Relaxed surfaces of CuSnPb2 (I4/mcm)

Miller indices refer to the conventional cell with roughly a = 6.6 Å, c = 17.8 Å. A slab's termination, or an adsorbate's site, needn't be the most stable one. Unless it was free, the lattice is the bulk crystal's, which may come from another functional.

A (001) slab (8 Cu, 16 Pb and 8 Sn atoms), relaxed in r2SCAN:
32
Lattice="6.6088 0 0 0 6.6088 0 0 0 29.554" pbc="T T F"
Pb 4.673 1.368 7.204
Pb 1.368 1.936 7.204
Pb 5.24 4.673 7.204
Pb 1.936 5.24 7.204
Cu 0 0 8.95
Cu 3.304 3.304 8.95
Sn 2.244 1.06 10.18
Sn 5.549 2.244 10.18
Sn 1.06 4.364 10.18
Sn 4.364 5.549 10.18
Cu 0 0 11.503
Cu 3.304 3.304 11.503
Pb 4.555 1.251 13.216
Pb 1.251 2.054 13.216
Pb 5.358 4.555 13.216
Pb 2.054 5.358 13.216
Pb 2.054 1.251 16.338
Pb 5.358 2.054 16.338
Pb 1.251 4.555 16.338
Pb 4.555 5.358 16.338
Cu 0 0 18.051
Cu 3.304 3.304 18.051
Sn 4.364 1.06 19.374
Sn 1.06 2.244 19.374
Sn 5.549 4.364 19.374
Sn 2.244 5.549 19.374
Cu 0 0 20.604
Cu 3.304 3.304 20.604
Pb 1.936 1.368 22.35
Pb 5.24 1.936 22.35
Pb 1.368 4.673 22.35
Pb 4.673 5.24 22.35
